Relaxed structures from a DFT study of a 4-layer stack of MoS2 in AbA BcB CaC AbA stacking; sites lettered from the bottom, anions in capitals

They can include metastable forms, forms that only their symmetry keeps from distorting, and reference structures, such as a clean host or a free molecule. Many lattices were held, and may come from another functional.

A free-standing sheet (4 Mo and 8 S atoms), relaxed in r2SCAN+rVV10:
12
Lattice="2.7463 -1.5856 0 2.7463 1.5856 0 0 0 37" pbc="T T F"
S 0 0 7.617
Mo 1.831 0 9.176
S 0 0 10.734
S 1.831 0 13.836
Mo 3.662 0 15.394
S 1.831 0 16.953
S 3.662 0 20.047
Mo 0 0 21.605
S 3.662 0 23.164
S 0 0 26.266
Mo 1.831 0 27.824
S 0 0 29.383

A free-standing sheet (4 Mo and 8 S atoms), relaxed in rev-vdW-DF2:
12
Lattice="2.7394 -1.5816 0 2.7394 1.5816 0 0 0 37" pbc="T T F"
S 0 0 7.686
Mo 1.826 0 9.257
S 0 0 10.83
S 1.826 0 13.848
Mo 3.653 0 15.419
S 1.826 0 16.992
S 3.653 0 20.009
Mo 0 0 21.58
S 3.653 0 23.152
S 0 0 26.171
Mo 1.826 0 27.742
S 0 0 29.314

A free-standing sheet (4 Mo and 8 S atoms), relaxed in LDA:
12
Lattice="2.7023 -1.5602 0 2.7023 1.5602 0 0 0 37" pbc="T T F"
S 0 0 7.93
Mo 1.802 0 9.487
S 0 0 11.046
S 1.802 0 13.936
Mo 3.603 0 15.493
S 1.802 0 17.053
S 3.603 0 19.948
Mo 0 0 21.505
S 3.603 0 23.064
S 0 0 25.955
Mo 1.802 0 27.513
S 0 0 29.07
